Relaxed structures: amorphous La76Al12Si12 oxide

A learned potential made each cell by melting and quenching, and DFT then relaxed it at 0 K.

A cell of the glass, with its volume free (Al4La30O61Si5), relaxed in r2SCAN+rVV10:
100
Lattice="11.6943 0 0 0 11.6943 0 0 0 11.6943" pbc="T T T"
La 5.776 3.262 0.082
La 9.779 2.563 0.249
Al 11.587 11.336 0.393
La 9.793 5.854 0.488
O 3.612 4.105 0.571
O 9.971 0.32 0.695
Si 4.259 8.756 0.816
O 2.61 8.78 0.889
La 6.46 11.342 0.914
O 4.88 7.291 1.04
O 11.347 7.603 1.031
O 8.128 4.069 1.05
O 4.755 1.128 1.181
La 1.532 3.163 1.17
La 9.53 9.203 1.319
La 2.828 11.381 1.578
O 8.279 7.28 1.694
O 0.335 10.58 1.903
O 4.782 9.786 1.991
O 10.977 2.686 2.312
Si 7.524 3.688 2.534
O 5.918 4.047 2.465
La 3.767 5.612 2.469
O 7.624 2.059 2.638
O 1.429 4.887 2.635
O 7.973 10.775 2.704
O 2.474 1.496 2.891
La 0.976 8.521 2.851
La 9.747 0.873 3.416
La 4.799 2.063 3.53
O 8.298 4.587 3.635
O 10.215 8.474 3.73
O 2.554 10.251 3.733
La 7.9 6.93 3.905
O 2.776 7.341 3.96
Si 7.144 10.743 4.116
O 5.645 11.408 4.057
O 3.81 4.143 4.349
La 11.541 4.218 4.258
La 4.388 9.126 4.489
O 5.631 6.326 4.572
O 7.031 9.163 4.588
La 1.653 0.429 4.879
O 10.244 6.182 4.954
O 11.084 11.622 5.047
O 9.786 2.506 5.058
Si 10.619 7.747 5.135
O 7.952 11.611 5.236
Al 5.184 4.739 5.271
O 6.1 3.209 5.38
O 0.535 8.061 5.386
O 0.805 2.577 5.598
Al 2.086 7.083 5.614
O 3.65 1.452 5.655
La 8.205 3.859 5.99
O 1.507 5.489 6.013
O 9.852 8.383 6.429
La 2.694 3.557 6.467
O 7.772 6.061 6.529
O 3.138 8.153 6.56
O 5.437 9.87 6.728
La 5.421 0.548 6.76
La 10.739 1.333 6.863
O 4.655 5.092 6.954
La 5.818 7.188 7.006
La 8.058 9.965 6.97
O 1.042 0.196 7.377
La 0.231 9.563 7.524
O 10.213 3.938 7.645
O 10.016 10.835 7.958
O 7.198 0.23 8.44
O 7.93 2.873 8.359
La 9.312 6.74 8.363
O 4.01 0.006 8.464
O 7.538 8.248 8.451
La 3.979 9.4 8.694
O 2.106 3.265 8.806
O 11.495 7.455 8.77
Si 9.392 3.329 8.924
O 4.943 7.243 9.116
La 2.14 0.843 9.27
Al 6.88 1.749 9.318
La 0.495 4.824 9.293
O 1.803 9.838 9.286
O 10.156 1.973 9.473
O 5.352 2.562 9.505
La 4.134 5.098 9.546
O 9.364 4.506 10.019
O 2.088 6.157 10.076
La 9.1 11.257 10.068
O 9.068 7.219 10.649
O 6.056 5.308 10.743
La 0.94 8.153 10.754
La 6.684 7.544 10.864
O 7.53 1.424 10.958
O 11.028 10.085 10.971
O 4.814 9.465 11.133
O 11.615 4.119 11.44
O 7.855 9.88 11.475
O 1.221 0.703 11.607

A cell of the glass, with its volume free (Al5La29O61Si5), relaxed in r2SCAN+rVV10:
100
Lattice="11.5268 0 0 0 11.5268 0 0 0 11.5268" pbc="T T T"
La 9.878 0.92 0.057
O 8.408 10.723 0.118
Al 1.426 10.989 0.221
La 3.492 5.103 0.343
O 5.061 6.862 0.272
O 11.493 9.98 0.469
O 8.201 4.135 0.714
La 4.233 9.07 0.671
O 5.349 3.783 0.902
O 1.996 7.324 1.026
La 4.256 1.58 1.138
O 8.055 1.62 1.593
La 11.461 5.503 1.605
O 2.136 0.218 1.651
La 6.662 5.91 1.7
O 5.148 10.912 1.679
O 1.815 4.152 1.863
Si 8.464 3.127 1.959
O 9.534 8.847 2.062
Al 10.978 9.898 2.135
La 7.305 10.935 2.349
O 10.459 0.001 2.568
O 9.981 3.217 2.586
Al 1.903 7.91 2.678
La 0.818 1.982 2.755
O 9.322 6.236 2.803
O 4.563 5.959 2.957
O 7.238 7.986 3.003
O 7.422 3.716 3.099
O 3.439 8.646 3.1
O 0.721 9.199 3.139
Si 8.876 7.778 3.152
O 3.283 2.332 3.481
O 1.229 6.592 3.646
O 5.545 0.986 3.902
La 2.881 4.823 4.006
La 2.95 10.688 4.137
Si 4.479 2.011 4.527
O 1.02 0.581 4.58
O 0.743 3.632 4.607
Si 6.823 4.003 4.562
O 9.443 8.217 4.602
O 7.908 10.989 4.554
La 5.15 7.514 4.713
O 5.268 3.466 4.808
La 10.037 4.191 4.776
O 6.834 5.585 4.849
La 10.056 11.417 5.01
La 0.305 8.055 5.432
O 4.846 9.809 5.588
O 7.77 3.326 5.694
O 10.281 2.102 5.779
O 2.03 9.401 5.844
O 3.879 1.391 5.903
O 3.797 6.007 5.884
La 6.268 0.082 6.11
O 10.302 6.072 6.263
La 1.166 2.025 6.422
O 10.301 9.624 6.655
La 8.475 7.732 6.787
O 6.363 7.115 7.22
La 6.092 4.641 7.264
O 8.503 0.126 7.453
O 0.831 6.857 7.65
La 3.397 9.697 7.712
La 8.998 2.421 7.837
Si 10.944 6.048 7.784
O 2.462 3.356 7.882
O 6.126 2.373 8.04
La 2.93 5.687 8.057
Al 9.528 10.331 8.052
O 5.112 11.139 8.148
O 1.984 0.12 8.183
O 11.275 1.679 8.42
O 10.98 4.539 8.368
La 3.989 1.682 8.745
O 7.903 4.519 8.684
O 9.928 6.976 8.669
O 8.291 9.239 8.723
Al 0.48 0.226 9.089
O 3.449 7.772 9.073
O 4.971 4.99 9.308
O 10.724 10.558 9.312
La 5.978 7.315 9.658
La 6.88 11.207 9.753
O 8.449 1.771 10.047
La 1.025 3.245 10.004
O 1.821 5.528 10.222
La 9.425 5.185 10.367
La 1.268 7.824 10.376
La 6.54 3.273 10.474
O 5.86 9.356 10.604
O 5.462 1.241 10.705
O 0.752 0.778 10.771
O 2.467 9.928 10.839
O 3.124 2.708 10.857
La 9.297 8.666 10.965
O 7.852 6.818 11.121
O 10.839 6.888 11.387
O 10.921 3.719 11.519

A cell of the glass, with its volume free (Al5La29O59Si4), relaxed in r2SCAN+rVV10:
97
Lattice="11.4805 0 0 0 11.4805 0 0 0 11.4805" pbc="T T T"
La 4.712 3.296 0.338
La 4.34 7.427 0.525
O 6.01 9.121 0.49
O 3.186 9.581 0.474
O 8.625 3.844 0.823
O 5.781 5.441 1.029
O 10.225 8.784 1.07
La 1.185 1.769 1.179
Si 9.839 7.197 1.188
O 2.649 4.035 1.325
O 8.208 7.037 1.258
O 0.865 10.99 1.307
La 7.829 1.598 1.602
O 8.212 10.763 1.944
O 10.219 1.497 2.449
O 1.57 5.981 2.524
O 5.453 2.316 2.607
O 10.318 6.591 2.642
La 6.582 9.28 2.706
O 2.973 1.166 2.788
Si 2.067 4.466 2.775
La 2.812 10.095 2.808
La 10.53 10.66 2.807
La 7.158 5.35 2.85
O 4.47 8.146 2.85
O 0.915 8.712 3.025
O 5.155 11.177 3.026
O 0.915 3.351 3.095
Si 4.524 1.189 3.275
O 7.828 3.155 3.34
Al 0.429 7.062 3.254
La 10.097 3.267 3.885
O 3.012 4.368 4.097
O 7.035 7.467 4.214
O 0.879 11.385 4.38
O 9.94 9.568 4.809
O 4.403 1.411 4.914
La 1.803 1.862 5.042
O 0.173 6.919 4.972
O 5.634 4.709 5.108
La 6.804 2.243 5.211
O 8.474 5.006 5.176
La 4.748 7.701 5.194
O 3.164 9.485 5.154
La 9.212 7.311 5.393
O 9.089 1.83 5.525
Al 3.924 4.561 5.554
La 0.864 9.265 5.56
O 0.108 3.36 5.87
Al 7.043 5.07 6.174
O 6.778 0.21 6.446
O 3.506 6.121 6.395
La 9.119 11.107 6.502
La 1.024 5.442 6.673
O 3.35 3.496 6.822
La 4.488 11.281 6.785
O 6.583 6.46 7.082
O 2.054 0.592 7.225
O 7.096 3.607 7.2
O 10.143 5.998 7.329
O 8.839 8.737 7.264
O 4.763 9.02 7.287
O 11.414 10.464 7.445
La 9.755 3.53 7.473
O 1.03 7.676 7.607
O 9.328 1.115 8.331
Si 1.121 11.195 8.261
La 6.742 8.474 8.378
La 4.989 4.953 8.483
La 3.028 7.981 8.567
O 4.669 1.12 8.696
O 0.828 4.333 8.713
La 10.354 7.802 8.753
La 2.457 2.461 8.929
O 2.112 10.171 9.083
La 7.006 1.665 9.159
O 0.493 0.802 9.351
O 6.797 10.641 9.531
O 5.062 7.048 9.61
Al 10.235 0.476 9.699
O 9.13 3.869 9.653
O 8.309 7.698 9.921
O 6.203 3.853 10.002
O 3.373 4.359 10.023
O 10.28 10.222 10.046
O 2.111 7.354 10.651
La 7.756 5.517 10.8
La 4.606 11.172 10.797
La 1.165 5.179 10.892
O 9.357 1.347 10.992
O 3.075 1.559 11.107
Al 9.737 3.118 11.119
La 8.233 9.749 11.225
La 0.899 9.351 11.306
O 6.156 1.315 11.385
O 11.441 3.262 11.397
O 10.531 6.473 11.365

A cell of the glass, with its volume free (Al4La30O61Si5), relaxed in r2SCAN+rVV10:
100
Lattice="11.5387 0 0 0 11.5387 0 0 0 11.5387" pbc="T T T"
O 10.744 3.768 0.047
O 5.279 7.848 0.079
Al 3.184 10.867 0.155
La 10.755 6.077 0.289
O 10.587 0.593 0.634
La 0.055 9.744 0.636
O 7.916 0.901 0.709
O 4.234 0.45 1.006
La 2.831 7.143 1.047
O 9.452 9.163 1.034
O 4.22 5.23 1.262
La 3.525 2.832 1.378
La 7.732 7.762 1.411
O 0.557 7.609 1.497
O 2.774 9.711 1.471
O 6.826 9.972 1.801
O 1.514 1.711 2.025
La 7.133 2.633 2.046
O 7.123 5.179 2.008
La 11.048 2.844 2.147
O 9.466 6.357 2.244
O 0.999 4.764 2.396
La 8.818 10.888 2.653
La 4.915 9.279 2.928
O 11.328 10.293 3.021
O 5.19 2.83 3.136
O 9.073 3.584 3.193
La 1.775 11.296 3.162
Al 8.502 5.283 3.337
O 3.566 7.408 3.388
La 5.191 5.476 3.516
O 6.438 7.607 3.494
La 11.041 7.626 3.568
O 7.485 0.983 3.735
Si 1.246 4.619 3.993
O 9.094 8.994 4.225
O 2.814 4.13 4.315
O 0.248 3.427 4.53
O 3.537 10.234 4.571
O 7.229 5.108 4.732
O 9.666 5.937 4.768
O 1.106 6.015 4.806
La 5.725 1.479 5.189
O 1.179 11.372 5.545
La 9.154 3.454 5.64
La 7.871 7.491 5.559
O 0.591 8.46 5.614
La 2.785 7.834 5.659
O 4.794 3.48 5.906
Si 3.418 4.312 5.858
La 10.51 10.149 5.904
O 4.005 5.829 6.05
Al 2.858 10.999 5.994
O 10.013 1.135 6.2
O 3.495 1.052 6.256
La 0.738 2.011 6.565
O 5.773 8.497 6.715
O 7.307 2.494 6.75
La 11.178 6.182 6.834
O 2.311 3.934 6.971
O 8.045 9.955 6.986
O 9.719 7.909 7.075
O 5.834 11.279 7.136
O 10.794 3.718 7.43
La 6.253 4.665 7.378
O 8.427 5.273 7.406
Si 6.47 9.802 7.405
O 3.033 9.906 7.36
La 8.478 0.685 7.974
O 1.747 7.054 8.151
O 10.622 10.452 8.214
La 4.061 0.82 8.504
O 1.584 1.028 8.552
La 1.232 10.169 8.839
O 4.789 3.079 8.934
O 6.495 9.449 9.032
La 2.856 4.637 9.228
La 9.152 8.685 9.166
La 9.489 4.282 9.301
O 4.835 5.926 9.262
O 11.183 6.069 9.259
La 4.404 8.255 9.253
O 7.151 3.864 9.619
O 6.384 1.202 9.653
Si 1.042 7.178 9.67
O 9.652 1.816 9.761
Si 6.024 2.743 9.979
O 11.394 8.345 10.1
O 4.094 10.569 10.187
O 8.607 10.842 10.171
O 2.273 8.346 10.265
La 0.591 1.801 10.604
O 2.487 3.018 10.77
O 1.593 6.027 10.771
O 8.458 6.578 10.856
O 1.578 11.248 11.045
Al 9.204 0.698 11.077
La 6.352 10.862 11.194
La 6.094 5.572 11.294
O 5.646 3.054 11.525

A cell of the glass, with its volume free (Al5La29O59Si4), relaxed in r2SCAN+rVV10:
97
Lattice="11.5303 0 0 0 11.5303 0 0 0 11.5303" pbc="T T T"
O 3.689 3.888 0.07
La 7.879 11.391 0.148
Si 0.189 11.378 0.348
O 6.662 6.076 0.804
O 8.244 9.221 0.833
O 5.938 2.562 1.039
La 2.234 2.126 1.062
O 1.642 11.227 1.094
La 9.028 7.035 1.199
O 5.834 10.82 1.203
O 0.465 3.551 1.254
O 10.428 11.527 1.306
O 2.586 6.258 1.469
O 3.45 9.04 1.713
O 8.987 4.443 1.856
La 4.843 4.938 1.979
O 11.031 8.556 2.038
La 10.013 2.35 2.154
La 6.125 8.71 2.359
Al 3.083 7.554 2.541
O 3.192 3.334 2.738
O 11.019 6.181 2.846
La 5.957 0.928 2.866
O 8.325 0.8 3.016
La 9.424 10.074 3.141
La 1.372 4.803 3.199
O 4.545 7.018 3.344
O 8.173 7.724 3.29
Si 11.517 7.682 3.309
La 2.041 10.551 3.391
O 1.611 7.758 3.522
O 3.913 0.381 3.831
O 1.258 1.501 3.801
O 5.57 4.233 4.05
O 11.478 10.404 4.017
O 6.396 10.16 4.103
O 11.097 3.41 4.184
La 9.048 5.428 4.181
O 10.736 7.863 4.741
Si 0.278 2.135 4.972
La 3.423 2.498 4.965
O 8.238 3.463 5.12
Al 6.507 3.433 5.238
O 2.742 4.815 5.171
O 6.044 1.725 5.26
O 9.087 10.295 5.52
O 10.697 1.133 5.584
La 8.363 0.964 5.692
La 4.835 6.115 5.69
La 4.676 10.716 5.82
O 7.426 6.269 5.87
O 2.312 10.065 5.857
La 7.548 8.575 6.078
O 1.306 2.569 6.186
La 11.359 10.248 6.243
O 10.346 5.395 6.282
Al 10.877 7.061 6.337
O 5.023 8.456 6.352
O 1.017 7.088 6.749
O 5.983 4.042 6.811
O 3.879 1.111 7.031
La 1.51 4.846 7.261
O 9.716 7.986 7.252
O 6.78 11.174 7.296
La 8.404 4.656 7.464
O 3.567 6.25 7.652
La 2.715 8.407 7.723
O 8.214 2.266 7.77
La 5.71 2.057 8.047
O 0.017 0.157 8.283
O 3.26 3.593 8.495
La 2.124 1.61 8.576
O 7.422 8.908 8.56
O 0.437 8.963 8.594
Si 7.195 10.504 8.734
O 0.231 3.281 8.881
La 9.998 1.734 9.224
Al 0.782 10.497 9.312
O 2.486 10.771 9.302
La 9.738 8.61 9.418
O 8.666 11.014 9.365
O 9.141 4.547 9.694
La 3.915 5.436 9.765
O 5.858 3.426 9.946
O 1.593 5.848 9.934
O 6.119 11.003 9.855
O 3.323 8.178 10.179
La 11.346 4.639 10.687
O 3.845 1.286 10.794
O 0.4 1.169 10.929
O 10.607 7.009 10.93
O 0.004 10.086 10.869
La 4.039 10.386 11.071
Al 4.861 2.651 11.169
La 1.409 7.745 11.325
O 8.951 2.023 11.418
La 7.66 4.038 11.435

A cell of the glass, with its volume free (Al5La29O61Si5), relaxed in r2SCAN+rVV10:
100
Lattice="11.6199 0 0 0 11.6199 0 0 0 11.6199" pbc="T T T"
La 7.944 4.802 0.366
O 10.872 2.27 0.531
Al 11.348 6.853 0.512
La 1.188 3.536 0.567
O 4.556 6.16 0.672
Si 4.232 4.556 0.78
O 10.036 5.75 0.765
La 2.619 7.701 0.801
O 5.092 9.262 0.767
La 7.358 9.95 0.82
O 8.546 0.529 0.987
O 2.206 10.029 1.088
O 2.07 1.293 1.165
Al 1.159 11.419 1.3
O 4.902 0.622 1.55
O 5.58 3.952 1.513
O 3.072 4.334 1.949
O 0.42 7.347 2.087
La 6.753 1.868 2.152
O 8.647 8.593 2.191
O 8.659 3.489 2.309
O 7.549 6.135 2.429
La 10.194 1.601 2.61
O 0.21 11.351 2.749
O 0.141 3.462 3.021
O 3.609 7.709 3.018
La 3.496 1.999 3.052
La 10.121 5.205 3.127
La 4.717 9.796 3.133
O 6.901 10.953 3.135
Si 7.903 7.532 3.177
La 10.768 9.154 3.171
La 5.158 5.87 3.314
O 6.503 8.064 3.828
O 3.401 11.455 4.01
O 8.21 1.383 4.081
O 9.488 10.822 4.107
O 5.478 2.136 4.311
O 9.05 7.289 4.325
Si 7.989 11.38 4.28
La 2.023 7.44 4.71
O 0.132 6.163 4.81
O 3.242 5.416 5.034
O 0.624 9.31 5.006
La 1.264 11.616 5.055
O 2.274 2.091 5.207
La 1.203 4.074 5.227
O 6.211 5.318 5.249
O 9.59 4.399 5.445
La 7.604 3.274 5.538
O 7.381 11.024 5.746
O 4.89 9.621 5.809
La 4.917 0.345 5.938
La 6.885 8.502 6.35
La 10.031 6.483 6.401
O 11.441 0.134 6.943
La 4.69 5.342 6.907
O 9.48 8.803 6.926
O 2.826 11.355 6.956
O 8.882 2.039 7.068
O 2.058 7.593 7.107
La 0.166 9.356 7.411
O 0.656 4.165 7.507
La 9.141 11.446 7.496
O 6.803 4.042 7.779
O 5.219 7.505 7.81
O 3.843 3.401 7.885
O 7.913 6.516 7.879
La 3.498 9.224 7.956
O 6.054 0.546 8.128
La 2.161 1.738 8.143
La 10.31 3.164 8.34
O 11.157 7.078 8.443
O 7.388 9.837 8.435
Si 7.526 5.163 8.723
La 1.509 6.153 8.995
Si 6.353 10.904 9.103
O 10.375 10.093 9.306
La 9.193 8.106 9.437
O 1.487 9.795 9.389
O 8.918 4.712 9.455
La 5.331 2.751 9.562
O 5.052 10.059 9.596
O 3.662 1.198 9.746
O 0.5 2.215 9.781
O 9.546 1.207 9.874
O 6.434 5.353 9.941
O 3.142 7.531 10.04
La 5.457 7.536 10.34
Al 0.095 9.85 10.447
O 7.024 11.529 10.473
Al 11.071 1.223 10.777
Al 8.194 1.163 10.996
O 3.696 3.87 11.05
O 7.591 8.119 11.052
O 7.253 2.607 11.21
O 11.167 8.38 11.265
O 1.036 5.902 11.361
La 3.83 11.268 11.423
O 0.093 11.324 11.454
